Relaxed crystal structures

KBOF2 (P21/c), relaxed in r2SCAN+rVV10:
{"group": "P2_1/c", "cell": {"a": 9.643, "b": 6.851, "c": 15.017, "beta": 129.08}, "sites": [["K", "4e", 0.1091, 0.0882, 0.4334], ["K", "4e", 0.2828, 0.5644, 0.5821], ["K", "4e", 0.3453, 0.7179, 0.8507], ["B", "4e", 0.0818, 0.1451, 0.1761], ["B", "4e", 0.2851, 0.1084, 0.691], ["B", "4e", 0.3489, 0.235, 0.8671], ["O", "4e", 0.1374, 0.2391, 0.6245], ["O", "4e", 0.2001, 0.1368, 0.2976], ["O", "4e", 0.3601, 0.0839, 0.8071], ["F", "4e", 0.0485, 0.5536, 0.6309], ["F", "4e", 0.0942, 0.7118, 0.3667], ["F", "4e", 0.2286, 0.5836, 0.1358], ["F", "4e", 0.3465, 0.1515, 0.955], ["F", "4e", 0.4202, 0.1686, 0.6815], ["F", "4e", 0.4852, 0.6513, 0.0671]]}

KLiBe2F6 (I41/a), relaxed in r2SCAN+rVV10:
{"group": "I4_1/a", "origin": 2, "cell": {"a": 12.391, "c": 13.327}, "sites": [["K", "16f", 0.3712, 0.3417, 0.1205], ["Be", "16f", 0.0561, 0.3865, 0.1759], ["Li", "16f", 0.1796, 0.6086, 0.1308], ["Be", "16f", 0.4093, 0.6285, 0.0828], ["F", "16f", 0.1216, 0.3187, 0.0965], ["F", "16f", 0.0836, 0.503, 0.1599], ["F", "16f", 0.1443, 0.7064, 0.2302], ["F", "16f", 0.0967, 0.6744, 0.0315], ["F", "16f", 0.3168, 0.554, 0.1134], ["F", "16f", 0.4998, 0.6187, 0.1657]]}

K2Na(BF4)3 (C2), relaxed in r2SCAN+rVV10:
{"group": "C2", "cell": {"a": 11.521, "b": 6.965, "c": 6.686, "beta": 90.08}, "sites": [["K", "4c", 0.1925, 0, 0.6447], ["Na", "2a", 0, 0.3004, 0], ["B", "2b", 0, 0.38, 0.5], ["B", "4c", 0.2246, 0.9989, 0.1474], ["F", "4c", 0.0252, 0.2586, 0.6651], ["F", "4c", 0.0949, 0.4926, 0.4547], ["F", "4c", 0.1282, 0.0346, 0.0227], ["F", "4c", 0.1769, 0.4706, 0.9721], ["F", "4c", 0.2038, 0.8368, 0.2652], ["F", "4c", 0.2599, 0.6574, 0.7264]]}

K2Na(BF4)3 (P21), relaxed in r2SCAN+rVV10:
{"group": "P2_1", "cell": {"a": 10.225, "b": 9.952, "c": 10.272, "beta": 91.21}, "sites": [["K", "2a", 0.0384, 0, 0.1079], ["K", "2a", 0.0567, 0.8351, 0.7321], ["K", "2a", 0.4144, 0.9279, 0.29], ["K", "2a", 0.4412, 0.8343, 0.6774], ["Na", "2a", 0.1699, 0.2506, 0.606], ["Na", "2a", 0.3473, 0.5811, 0.1094], ["B", "2a", 0.0515, 0.685, 0.1407], ["B", "2a", 0.1294, 0.9337, 0.462], ["B", "2a", 0.2512, 0.2749, 0.2683], ["B", "2a", 0.269, 0.5224, 0.7967], ["B", "2a", 0.3567, 0.9028, 0.9728], ["B", "2a", 0.461, 0.1441, 0.6035], ["F", "2a", 0.0197, 0.5477, 0.1405], ["F", "2a", 0.0275, 0.8402, 0.4619], ["F", "2a", 0.0413, 0.2568, 0.7895], ["F", "2a", 0.0499, 0.7327, 0.0113], ["F", "2a", 0.0971, 0.0384, 0.5475], ["F", "2a", 0.1505, 0.9832, 0.3377], ["F", "2a", 0.1603, 0.2347, 0.1727], ["F", "2a", 0.1639, 0.5915, 0.7366], ["F", "2a", 0.1763, 0.7039, 0.1949], ["F", "2a", 0.1857, 0.2908, 0.3863], ["F", "2a", 0.2387, 0.5019, 0.9282], ["F", "2a", 0.2442, 0.8698, 0.5091], ["F", "2a", 0.2708, 0.861, 0.8722], ["F", "2a", 0.287, 0.3991, 0.7347], ["F", "2a", 0.2916, 0.9871, 0.0582], ["F", "2a", 0.3072, 0.3985, 0.2338], ["F", "2a", 0.3427, 0.1042, 0.6579], ["F", "2a", 0.351, 0.1803, 0.2829], ["F", "2a", 0.3842, 0.5974, 0.7888], ["F", "2a", 0.4044, 0.7909, 0.0421], ["F", "2a", 0.4434, 0.6571, 0.2972], ["F", "2a", 0.4444, 0.269, 0.5424], ["F", "2a", 0.4623, 0.97, 0.9171], ["F", "2a", 0.4993, 0.5479, 0.4862]]}

K2Na(BF4)3 (P212121), relaxed in r2SCAN+rVV10:
{"group": "P2_12_12_1", "cell": {"a": 10.156, "b": 10.409, "c": 10.152}, "sites": [["K", "4a", 0.0389, 0.6025, 0.3829], ["K", "4a", 0.0837, 0.4523, 0.0183], ["Na", "4a", 0.1619, 0.8524, 0.8494], ["B", "4a", 0.1282, 0.5313, 0.7301], ["B", "4a", 0.4638, 0.7144, 0.8787], ["B", "4a", 0.2612, 0.1301, 0.0244], ["F", "4a", 0.0151, 0.4546, 0.741], ["F", "4a", 0.1016, 0.6509, 0.7868], ["F", "4a", 0.1664, 0.5443, 0.5989], ["F", "4a", 0.2309, 0.4718, 0.8007], ["F", "4a", 0.3363, 0.7326, 0.9234], ["F", "4a", 0.5287, 0.8332, 0.868], ["F", "4a", 0.5338, 0.6347, 0.9652], ["F", "4a", 0.4621, 0.6561, 0.753], ["F", "4a", 0.1602, 0.206, 0.9719], ["F", "4a", 0.2288, 0.1012, 0.1563], ["F", "4a", 0.2743, 0.0164, 0.9523], ["F", "4a", 0.3806, 0.1969, 0.0206]]}
